Relaxed crystal structures

HoRhZn (Pnma), relaxed in r2SCAN:
{"group": "Pnma", "cell": {"a": 6.906, "b": 3.952, "c": 8.056}, "sites": [["Ho", "4c", 0.0414, 0.25, 0.1839], ["Rh", "4c", 0.2537, 0.25, 0.8757], ["Zn", "4c", 0.1333, 0.25, 0.5636]]}

LaIrZn (Pnma), relaxed in r2SCAN:
{"group": "Pnma", "cell": {"a": 7.166, "b": 4.18, "c": 8.292}, "sites": [["La", "4c", 0.0326, 0.25, 0.1868], ["Ir", "4c", 0.2653, 0.25, 0.8817], ["Zn", "4c", 0.1385, 0.25, 0.563]]}

ScPtZn (Pnma), relaxed in r2SCAN:
{"group": "Pnma", "cell": {"a": 6.465, "b": 4.057, "c": 7.879}, "sites": [["Sc", "4c", 0.0421, 0.25, 0.1803], ["Pt", "4c", 0.2441, 0.25, 0.8733], ["Zn", "4c", 0.1392, 0.25, 0.5579]]}

ThRhZn (Pnma), relaxed in r2SCAN:
{"group": "Pnma", "cell": {"a": 7.078, "b": 4.077, "c": 8.351}, "sites": [["Th", "4c", 0.0576, 0.25, 0.1858], ["Rh", "4c", 0.2349, 0.25, 0.8746], ["Zn", "4c", 0.116, 0.25, 0.5577]]}

ThIrZn (Pnma), relaxed in r2SCAN:
{"group": "Pnma", "cell": {"a": 7.108, "b": 4.092, "c": 8.384}, "sites": [["Th", "4c", 0.0493, 0.25, 0.1875], ["Ir", "4c", 0.2415, 0.25, 0.8741], ["Zn", "4c", 0.1238, 0.25, 0.5586]]}

AcRhZn (Pnma), relaxed in r2SCAN:
{"group": "Pnma", "cell": {"a": 7.366, "b": 4.164, "c": 8.704}, "sites": [["Ac", "4c", 0.0418, 0.25, 0.1878], ["Rh", "4c", 0.2651, 0.25, 0.888], ["Zn", "4c", 0.1259, 0.25, 0.5534]]}

ZrIrZn (Pnma), relaxed in PBEsol:
{"group": "Pnma", "cell": {"a": 6.36, "b": 3.98, "c": 7.924}, "sites": [["Zr", "4c", 0.05, 0.25, 0.174], ["Ir", "4c", 0.2341, 0.25, 0.8657], ["Zn", "4c", 0.1299, 0.25, 0.5516]]}

ZrIrZn (Pnma), relaxed in r2SCAN:
{"group": "Pnma", "cell": {"a": 6.404, "b": 4.064, "c": 7.869}, "sites": [["Zr", "4c", 0.0423, 0.25, 0.1748], ["Ir", "4c", 0.2372, 0.25, 0.8716], ["Zn", "4c", 0.1327, 0.25, 0.5544]]}

PaIrZn (Pnma), relaxed in PBEsol:
{"group": "Pnma", "cell": {"a": 6.719, "b": 4.081, "c": 8.054}, "sites": [["Pa", "4c", 0.0425, 0.25, 0.1892], ["Ir", "4c", 0.2366, 0.25, 0.8786], ["Zn", "4c", 0.1311, 0.25, 0.56]]}

ThPtZn (Pnma), relaxed in PBEsol:
{"group": "Pnma", "cell": {"a": 6.964, "b": 4.324, "c": 8.063}, "sites": [["Th", "4c", 0.0283, 0.25, 0.1967], ["Pt", "4c", 0.2561, 0.25, 0.8935], ["Zn", "4c", 0.1504, 0.25, 0.5688]]}

ThRuZn (Pnma), relaxed in PBEsol:
{"group": "Pnma", "cell": {"a": 6.994, "b": 3.902, "c": 8.415}, "sites": [["Th", "4c", 0.0424, 0.25, 0.1871], ["Ru", "4c", 0.2394, 0.25, 0.8657], ["Zn", "4c", 0.1246, 0.25, 0.5537]]}

ThPtZn (Pnma), relaxed in r2SCAN:
{"group": "Pnma", "cell": {"a": 7.049, "b": 4.38, "c": 8.096}, "sites": [["Th", "4c", 0.0272, 0.25, 0.1978], ["Pt", "4c", 0.2568, 0.25, 0.8956], ["Zn", "4c", 0.1526, 0.25, 0.569]]}
